Relaxed point defects in Tb6Mg23 (Fm-3m)

Each is one defect in a periodic cell, named by the atoms that it adds and removes. Nearby atoms may have rearranged, and its site needn't be the most stable one. Unless it was free, the lattice is the bulk crystal's, which may come from another functional.

One interstitial H atom (HMg23Tb6), relaxed in r2SCAN with the lattice free:
30
Lattice="7.1064 0 -7.1064 -7.1226 -7.1226 -0.0163 0 7.1064 -7.1064" pbc="T T T"
H 1.148 1.146 -13.068
Mg 2.401 2.399 -11.815
Mg 4.709 4.707 -11.813
Tb 0.022 0.019 -11.537
Mg 4.709 2.401 -9.507
Mg 2.403 4.707 -9.507
Mg 1.702 1.699 -8.856
Mg -1.716 -1.718 -8.825
Mg 1.687 -1.725 -8.832
Mg -1.722 1.684 -8.832
Tb 0.022 -4.43 -7.088
Tb -4.427 0.019 -7.088
Mg 0.014 0.011 -7.096
Tb 4.314 -0.013 -7.121
Mg 3.547 3.544 -7.113
Tb -0.011 4.312 -7.121
Mg -1.722 -1.725 -5.423
Mg 1.702 -1.748 -5.408
Mg -1.746 1.699 -5.408
Mg 1.715 1.713 -5.394
Mg -2.412 -4.721 -4.722
Mg -4.719 -2.415 -4.722
Mg -0.009 -3.554 -3.555
Mg -3.552 -0.011 -3.555
Mg 3.547 -0.006 -3.563
Mg -0.004 3.544 -3.563
Tb -0.011 -0.013 -2.796
Mg -4.719 -4.721 -2.416
Mg -2.42 -2.422 -2.423
Mg -3.552 -3.554 -0.012
